Relaxed structures: MgZrRh

Films of MgZrRh were cut with (001), (010) or (100) faces. Each has the bulk's composition, and bare surfaces. Indices refer to the conventional cell of the ordered crystal (Pnma). The in-plane lattice was held at the bulk's, and all atoms relaxed.

The (010) surface of MgZrRh (Pnma), 9.4 Å film, relaxed in r2SCAN:
24
Lattice="8.2116 0 0 0 5.6088 0 0 0 20.0397" pbc="T T F"
Mg 6.407 0.073 6.356
Mg 5.911 2.877 6.356
Zr 3.253 1.044 6.506
Zr 0.853 3.848 6.506
Rh 0.683 1.171 6.748
Rh 3.423 3.975 6.748
Rh 4.62 1.607 8.767
Zr 7.484 1.781 8.806
Rh 7.697 4.411 8.767
Zr 4.834 4.585 8.806
Mg 2.229 2.727 8.909
Mg 1.877 5.531 8.909
Mg 6.334 0.077 11.131
Mg 5.983 2.882 11.131
Zr 3.378 1.023 11.234
Zr 0.728 3.828 11.234
Rh 0.514 1.198 11.272
Rh 3.592 4.002 11.272
Rh 4.789 1.634 13.292
Rh 7.528 4.438 13.292
Zr 7.358 1.761 13.533
Zr 4.959 4.565 13.533
Mg 2.301 2.732 13.684
Mg 1.805 5.536 13.684

The (010) surface of MgZrRh (Pnma), 9.4 Å film, relaxed in PBEsol:
24
Lattice="8.1647 0 0 0 5.5633 0 0 0 20.0397" pbc="T T F"
Mg 6.363 0.052 6.385
Mg 5.884 2.834 6.385
Zr 3.237 1.029 6.527
Zr 0.845 3.81 6.527
Rh 0.677 1.143 6.768
Rh 3.405 3.925 6.768
Rh 4.596 1.597 8.777
Zr 7.437 1.759 8.817
Rh 7.651 4.379 8.777
Zr 4.81 4.541 8.817
Mg 2.203 2.7 8.917
Mg 1.879 5.482 8.917
Mg 6.286 0.081 11.123
Mg 5.961 2.863 11.123
Zr 3.355 1.022 11.223
Zr 0.728 3.804 11.223
Rh 0.513 1.184 11.262
Rh 3.569 3.966 11.262
Rh 4.759 1.639 13.272
Rh 7.488 4.42 13.272
Zr 7.319 1.753 13.513
Zr 4.928 4.534 13.513
Mg 2.28 2.729 13.654
Mg 1.802 5.511 13.654

The (100) surface of MgZrRh (Pnma), 11.1 Å film, relaxed in r2SCAN:
24
Lattice="4.7321 0 0 0 8.2116 0 0 0 23.6573" pbc="T T F"
Rh 3.549 5.007 6.655
Zr 3.549 7.415 7.044
Mg 3.549 2.415 7.347
Mg 1.183 5.59 7.254
Rh 1.183 3.387 8.765
Zr 1.183 0.697 8.886
Zr 3.549 4.839 9.251
Rh 3.549 7.637 9.502
Mg 3.549 1.952 10.299
Mg 1.183 6.322 10.457
Zr 1.183 3.394 11.354
Rh 1.183 0.614 11.614
Rh 3.549 4.72 12.044
Zr 3.549 7.5 12.304
Mg 3.549 2.217 13.2
Mg 1.183 6.058 13.358
Rh 1.183 3.532 14.156
Zr 1.183 0.733 14.407
Zr 3.549 4.802 14.771
Rh 3.549 7.493 14.892
Mg 1.183 6.521 16.31
Mg 3.549 1.484 16.403
Zr 1.183 3.309 16.614
Rh 1.183 0.901 17.003

The (100) surface of MgZrRh (Pnma), 11.1 Å film, relaxed in PBEsol:
24
Lattice="4.6929 0 0 0 8.1647 0 0 0 23.6573" pbc="T T F"
Rh 3.52 4.97 6.706
Zr 3.52 7.385 7.087
Mg 1.173 5.599 7.302
Mg 3.52 2.385 7.354
Rh 1.173 3.371 8.775
Zr 1.173 0.691 8.906
Zr 3.52 4.803 9.27
Rh 3.52 7.584 9.533
Mg 3.52 1.943 10.304
Mg 1.173 6.277 10.466
Zr 1.173 3.373 11.356
Rh 1.173 0.608 11.619
Rh 3.52 4.691 12.038
Zr 3.52 7.455 12.301
Mg 3.52 2.195 13.191
Mg 1.173 6.026 13.353
Rh 1.173 3.501 14.125
Zr 1.173 0.72 14.388
Zr 3.52 4.773 14.752
Rh 3.52 7.453 14.882
Mg 1.173 6.468 16.303
Mg 3.52 1.516 16.356
Zr 1.173 3.303 16.57
Rh 1.173 0.887 16.951
